Relaxed point defects in MgHf3N (Cmcm)

Each is one defect in a periodic cell, named by the atoms that it adds and removes. Nearby atoms may have rearranged, and its site needn't be the most stable one. Unless it was free, the lattice is the bulk crystal's, which may come from another functional.

One interstitial Cl atom (ClHf42Mg14N14), relaxed in r2SCAN with the lattice free:
71
Lattice="0 -0.0103 9.222 11.4385 5.9719 -0.0068 22.877 23.8876 -0.027" pbc="T T T"
N 8.167 5.945 0.01
N 13.077 11.969 -0.01
N 16.334 11.952 -0.001
N 17.987 17.889 -0.004
N 21.259 17.924 -0.007
N 22.885 23.87 -0.004
N 26.146 23.87 -0.004
Hf 9.789 7.392 0.228
Hf 17.981 13.399 0.244
Hf 19.612 19.371 0.238
Hf 27.803 25.308 0.208
Hf 1.638 1.454 0.318
Hf 14.723 13.431 0.265
Hf 22.87 19.402 0.259
Mg 3.643 3.013 2.228
Mg 11.073 8.985 2.222
Hf 8.166 5.68 2.316
Hf 13.077 11.682 2.262
Hf 16.376 11.695 2.304
Mg 16.381 14.965 2.304
Mg 19.545 14.957 2.31
Hf 17.988 17.624 2.303
Hf 21.216 17.667 2.297
Mg 21.212 20.937 2.298
Mg 24.515 20.944 2.283
Hf 22.864 23.535 2.293
Hf 26.167 23.535 2.293
Mg 29.486 26.9 2.297
Cl 13.077 9.5 3.477
Hf 14.718 13.439 4.343
Hf 22.875 19.411 4.336
Hf 1.638 1.29 4.35
Hf 9.806 7.375 4.388
Hf 17.999 13.405 4.375
Hf 19.593 19.377 4.368
Hf 27.786 25.29 4.368
N 8.175 5.946 4.634
N 13.077 12.045 4.641
N 16.356 11.978 4.617
N 17.979 17.889 4.621
N 21.237 17.95 4.611
N 22.866 23.795 4.622
N 26.165 23.795 4.622
Hf 6.527 4.503 4.874
Hf 11.377 10.547 4.947
Hf 14.777 10.547 4.947
Hf 16.362 16.404 4.882
Hf 19.626 16.447 4.86
Hf 24.515 22.338 4.896
Hf 32.669 28.348 4.868
Mg 4.916 2.923 6.929
Hf 8.17 6.229 6.936
Hf 11.453 6.252 6.941
Mg 9.8 8.895 6.922
Mg 13.077 8.864 6.948
Hf 13.077 12.29 6.924
Hf 16.374 12.261 6.932
Mg 14.742 14.874 6.93
Mg 18.025 14.878 6.927
Hf 17.984 18.173 6.922
Hf 21.219 18.233 6.925
Mg 22.851 20.846 6.923
Hf 26.14 24.168 6.921
Mg 31.006 26.821 6.913
Hf 11.445 10.493 8.94
Hf 14.709 10.493 8.94
Hf 24.515 22.405 8.936
Hf 32.68 28.361 8.949
Hf 6.525 4.494 9
Hf 16.351 16.417 8.962
Hf 19.629 16.438 8.987
